Relaxed crystal structures

Cu6TaNbSe8 (F-43m), relaxed in HSE06:
{"group": "F-43m", "cell": {"a": 11.501}, "sites": [["Cu", "24f", 0.2504, 0, 0], ["Ta", "4a", 0, 0, 0], ["Nb", "4b", 0.5, 0.5, 0.5], ["Se", "16e", 0.122, 0.122, 0.122], ["Se", "16e", 0.6219, 0.6219, 0.6219]]}

Cs2AgNbSe4 (Fddd), relaxed in HSE06:
{"group": "Fddd", "origin": 1, "cell": {"a": 6.113, "b": 14.903, "c": 25.838}, "sites": [["Nb", "8a", 0, 0, 0], ["Ag", "8b", 0, 0, 0.5], ["Cs", "16g", 0, 0, 0.3221], ["Se", "32h", 0.2187, 0.0964, 0.0543]]}

Cs3NbSe4 (I-43m), relaxed in HSE06:
{"group": "I-43m", "cell": {"a": 8.767}, "sites": [["Nb", "2a", 0, 0, 0], ["Cs", "6b", 0, 0.5, 0.5], ["Se", "8c", 0.1583, 0.1583, 0.1583]]}

Na3NbSe4 (P-43m), relaxed in HSE06:
{"group": "P-43m", "cell": {"a": 7.156}, "sites": [["Nb", "1a", 0, 0, 0], ["Na", "3d", 0.5, 0, 0], ["Se", "4e", 0.1939, 0.1939, 0.1939]]}

Li3NbSe4 (P-43m), relaxed in HSE06:
{"group": "P-43m", "cell": {"a": 6.284}, "sites": [["Nb", "1a", 0, 0, 0], ["Li", "3d", 0.5, 0, 0], ["Se", "4e", 0.2198, 0.2198, 0.2198]]}

Na6TaNbSe8 (F-43m), relaxed in HSE06:
{"group": "F-43m", "cell": {"a": 14.308}, "sites": [["Na", "24f", 0.25, 0, 0], ["Ta", "4a", 0, 0, 0], ["Nb", "4b", 0.5, 0.5, 0.5], ["Se", "16e", 0.097, 0.097, 0.097], ["Se", "16e", 0.5969, 0.5969, 0.5969]]}

CsLi2NbSe4 (P-42m), relaxed in HSE06:
{"group": "P-42m", "cell": {"a": 6.324, "c": 7.863}, "sites": [["Nb", "1a", 0, 0, 0], ["Li", "2e", 0.5, 0, 0], ["Cs", "1b", 0.5, 0.5, 0.5], ["Se", "4n", 0.2219, 0.2219, 0.1689]]}

Rb6TaNbSe8 (F-43m), relaxed in HSE06:
{"group": "F-43m", "cell": {"a": 16.797}, "sites": [["Rb", "24f", 0.25, 0, 0], ["Ta", "4a", 0, 0, 0], ["Nb", "4b", 0.5, 0.5, 0.5], ["Se", "16e", 0.0826, 0.0826, 0.0826], ["Se", "16e", 0.5825, 0.5825, 0.5825]]}

Na6TaNbSe8 (P-4), relaxed in HSE06:
{"group": "P-4", "cell": {"a": 7.431, "c": 7.664}, "sites": [["Ta", "1a", 0, 0, 0], ["Nb", "1d", 0.5, 0.5, 0.5], ["Na", "1b", 0, 0, 0.5], ["Na", "1c", 0.5, 0.5, 0], ["Na", "2g", 0, 0.5, 0.0782], ["Na", "2g", 0, 0.5, 0.5778], ["Se", "4h", 0.2135, 0.1586, 0.1779], ["Se", "4h", 0.7135, 0.3414, 0.3222]]}

Na6TaNbSe8 (Pm), relaxed in HSE06:
{"group": "Pm", "cell": {"a": 7.932, "b": 9.052, "c": 7.267, "beta": 89.99}, "sites": [["Ta", "1a", 0.818, 0, 0.994], ["Nb", "1b", 0.1784, 0.5, 0.4942], ["Na", "2c", 0.3212, 0.2424, -0.0097], ["Na", "2c", 0.675, 0.2574, 0.49], ["Na", "1a", 0.1456, 0, 0.4828], ["Na", "1b", 0.8507, 0.5, 0.9831], ["Se", "2c", 0.676, 0.2188, 0.8891], ["Se", "2c", 0.3203, 0.2811, 0.3894], ["Se", "1a", 0.1034, 0, 0.8856], ["Se", "1b", 0.8931, 0.5, 0.3861], ["Se", "1a", 0.8152, 0, 0.3227], ["Se", "1b", 0.1813, 0.5, 0.8227]]}
